Relaxed structures: Fm-3m TaN(100) on P63/mmc BN(0001)

3 cells of TaN(100) on 5 of BN(0001), with [001] along [1-100]; the film is strained by −1.2% and −5.0% in the plane and +1.8% along its normal. The learned potential PET-MAD placed the film on the substrate, for up to three pairs of terminations. DFT then relaxed up to 6 Å on each side of the interface, with the rest of the substrate held and the rest of the film rigid, and the same atoms of each slab alone.

The interface (30 B, 48 N and 18 Ta atoms), relaxed in r2SCAN+rVV10:
96
Lattice="0 4.3341 0 -6.2557 -2.1671 0 0 0 44.8" pbc="T T F"
N -4.988 -1.444 6.615
B -6.239 -0.722 6.616
B -3.737 -0.722 6.616
N -6.239 0.723 6.615
N -3.737 0.723 6.615
N -1.235 0.723 6.615
B -4.988 1.445 6.616
B -2.486 1.445 6.616
N -2.486 2.89 6.615
B -1.234 3.612 6.616
B -5.014 -1.454 9.939
N -3.763 -0.732 9.938
B -3.763 0.713 9.939
B -1.261 0.713 9.939
N -5.014 1.436 9.938
N -2.512 1.436 9.938
N -0.01 1.436 9.938
B -2.512 2.88 9.939
B -0.01 2.88 9.939
N -1.261 3.603 9.938
N -5.005 -1.445 13.307
B -3.753 -0.722 13.307
N -3.753 0.722 13.307
N -1.251 0.722 13.307
B -5.005 1.445 13.307
B -2.502 1.445 13.307
B 0 1.445 13.307
N -2.502 2.889 13.307
N 0 2.889 13.307
B -1.251 3.612 13.307
B -5.005 -1.445 16.543
N -3.753 -0.722 16.543
B -3.753 0.722 16.543
B -1.251 0.722 16.543
N -5.005 1.445 16.543
N -2.502 1.445 16.543
N 0 1.445 16.543
B -2.502 2.889 16.543
B 0 2.889 16.543
N -1.251 3.612 16.543
N -5.013 -1.48 19.826
B -3.762 -0.757 19.828
N -3.761 0.687 19.83
N -1.26 0.687 19.826
B -5.013 1.41 19.828
B -2.51 1.41 19.828
B -0.009 1.41 19.827
N -2.511 2.854 19.83
N -0.008 2.854 19.825
B -1.259 3.576 19.827
N -0.013 1.368 23.018
B -0.012 2.809 23.048
B -5.023 -1.523 23.094
B -1.258 0.644 23.098
N -5.019 1.368 23.077
N -1.262 3.534 23.083
N -3.771 -0.797 23.197
B -3.77 0.65 23.174
N -2.51 1.369 23.201
B -2.512 2.817 23.177
N -4.207 1.235 26.145
N -0.035 1.234 26.137
N -2.12 3.402 26.144
Ta -4.204 -0.931 26.565
Ta -2.122 1.236 26.565
Ta -0.036 3.403 26.576
Ta -4.204 1.231 28.478
Ta -0.035 1.231 28.479
Ta -2.122 3.397 28.478
N -4.207 -0.936 28.771
N -2.119 1.23 28.77
N -0.035 3.397 28.771
N -4.205 1.229 30.731
N -0.035 1.229 30.73
N -2.121 3.397 30.73
Ta -4.206 -0.939 31.108
Ta -2.119 1.23 31.108
Ta -0.036 3.396 31.107
Ta -4.206 1.23 33.037
Ta -0.036 1.23 33.037
Ta -2.121 3.397 33.037
N -4.207 -0.936 33.371
N -2.121 1.231 33.371
N -0.036 3.398 33.371
N -4.202 1.237 35.336
N -0.031 1.237 35.336
N -2.116 3.404 35.336
Ta -4.201 -0.93 35.614
Ta -2.116 1.237 35.614
Ta -0.031 3.404 35.614
Ta -4.201 1.226 37.56
Ta -0.031 1.226 37.56
Ta -2.116 3.393 37.56
N -4.201 -0.94 37.949
N -2.115 1.227 37.949
N -0.03 3.394 37.949

The strained slab of Fm-3m TaN(100) alone (18 N and 18 Ta atoms), relaxed in r2SCAN+rVV10:
36
Lattice="0 4.3341 0 -6.2557 -2.1671 0 0 0 25.6" pbc="T T F"
N -4.208 1.172 6.865
N -0.038 1.172 6.861
N -2.124 3.339 6.862
Ta -4.209 -0.998 7.308
Ta -2.121 1.171 7.308
Ta -0.039 3.338 7.308
Ta -4.209 1.18 9.221
Ta -0.037 1.177 9.221
Ta -2.124 3.344 9.221
N -4.208 -0.986 9.512
N -2.123 1.176 9.511
N -0.039 3.343 9.511
N -4.208 1.178 11.467
N -0.037 1.177 11.466
N -2.123 3.344 11.466
Ta -4.208 -0.991 11.841
Ta -2.122 1.178 11.841
Ta -0.039 3.345 11.841
Ta -4.209 1.182 13.776
Ta -0.039 1.182 13.776
Ta -2.124 3.349 13.776
N -4.21 -0.984 14.11
N -2.124 1.183 14.11
N -0.039 3.35 14.11
N -4.205 1.19 16.075
N -0.034 1.189 16.075
N -2.119 3.357 16.075
Ta -4.204 -0.978 16.353
Ta -2.119 1.189 16.353
Ta -0.034 3.356 16.353
Ta -4.204 1.178 18.299
Ta -0.034 1.178 18.299
Ta -2.119 3.345 18.299
N -4.204 -0.988 18.688
N -2.119 1.179 18.688
N -0.033 3.346 18.688
